Relaxed structures from a DFT study of these cases:
- bulk polar (Pca21) Hf0.5Zr0.5O2; ordered alloy, stress-free
- bulk fcc Al; stress-free
- a shorted capacitor of polar (Pca21) Hf0.5Zr0.5O2 (001) between Al(111) electrodes; 8 cation planes thick, ordered alloy, fcc Al strained to fit the film, abrupt single-domain model

They can include metastable forms, forms that only their symmetry keeps from distorting, and reference structures, such as a clean host or a free molecule. Many lattices were held, and may come from another functional. Learned potentials proposed many of the starting structures, and made any amorphous part.

A periodic stack of film and electrode (20 Al, 8 Hf, 32 O and 8 Zr atoms), relaxed in r2SCAN+rVV10 with its third lattice vector free:
68
Lattice="0.0015 5.0351 0 -5.2453 0 0 -1.5058 -1.0164 32.5485" pbc="T T T"
O -1.872 0.882 0.564
O -4.507 1.536 0.581
O -1.197 3.523 1.208
O -3.841 3.931 1.207
Hf -5.033 2.54 2.447
Zr -2.412 4.936 2.45
O -0.645 0.853 3.146
O -3.277 1.598 3.126
O -1.345 3.533 3.71
O -3.989 3.934 3.712
Hf -5.376 -0.148 4.984
Zr -2.751 2.564 4.992
O -1.899 0.83 5.644
O -4.528 1.568 5.671
O -1.184 3.524 6.246
O -3.829 3.933 6.245
Zr -2.417 -0.124 7.518
Hf -5.037 2.567 7.512
O -0.642 0.858 8.198
O -3.269 1.604 8.171
O -1.341 3.532 8.774
O -3.986 3.942 8.775
Hf -5.382 -0.137 10.039
Zr -2.756 2.56 10.046
O -1.911 0.822 10.688
O -4.539 1.584 10.71
O -1.192 3.524 11.308
O -3.836 3.942 11.305
Zr -2.415 -0.124 12.572
Hf -5.033 2.573 12.559
O -0.615 0.831 13.201
O -3.245 1.633 13.177
O -1.325 3.516 13.844
O -3.974 3.955 13.841
Hf -5.404 -0.126 15.07
Zr -2.771 2.552 15.079
O -1.955 0.782 15.613
O -4.579 1.632 15.652
O -1.246 3.507 16.413
O -3.892 3.974 16.398
Zr -2.416 -0.151 17.585
Hf -5.018 2.591 17.551
O -3.254 1.642 18.046
O -5.894 0.854 18.052
Al -5.839 1.042 19.922
Al -3.223 1.466 19.929
Al -1.558 3.568 20.107
Al -4.189 3.942 20.1
Al -4.343 0.409 22.391
Al -1.73 0.371 22.372
Al -5.614 2.882 22.391
Al -3.002 2.9 22.385
Al -5.638 -0.535 24.712
Al -3.025 -0.541 24.709
Al -4.324 1.998 24.714
Al -1.701 1.969 24.672
Al -5.635 1.09 26.993
Al -3.017 1.078 26.991
Al -1.703 3.571 27.039
Al -4.328 3.574 27.076
Al -4.328 0.242 29.289
Al -1.702 0.231 29.256
Al -5.628 2.724 29.475
Al -2.999 2.737 29.475
O -2.973 2.72 31.26
O -5.604 2.793 31.257
Zr -4.259 1.627 32.474
Hf -1.635 3.795 32.508
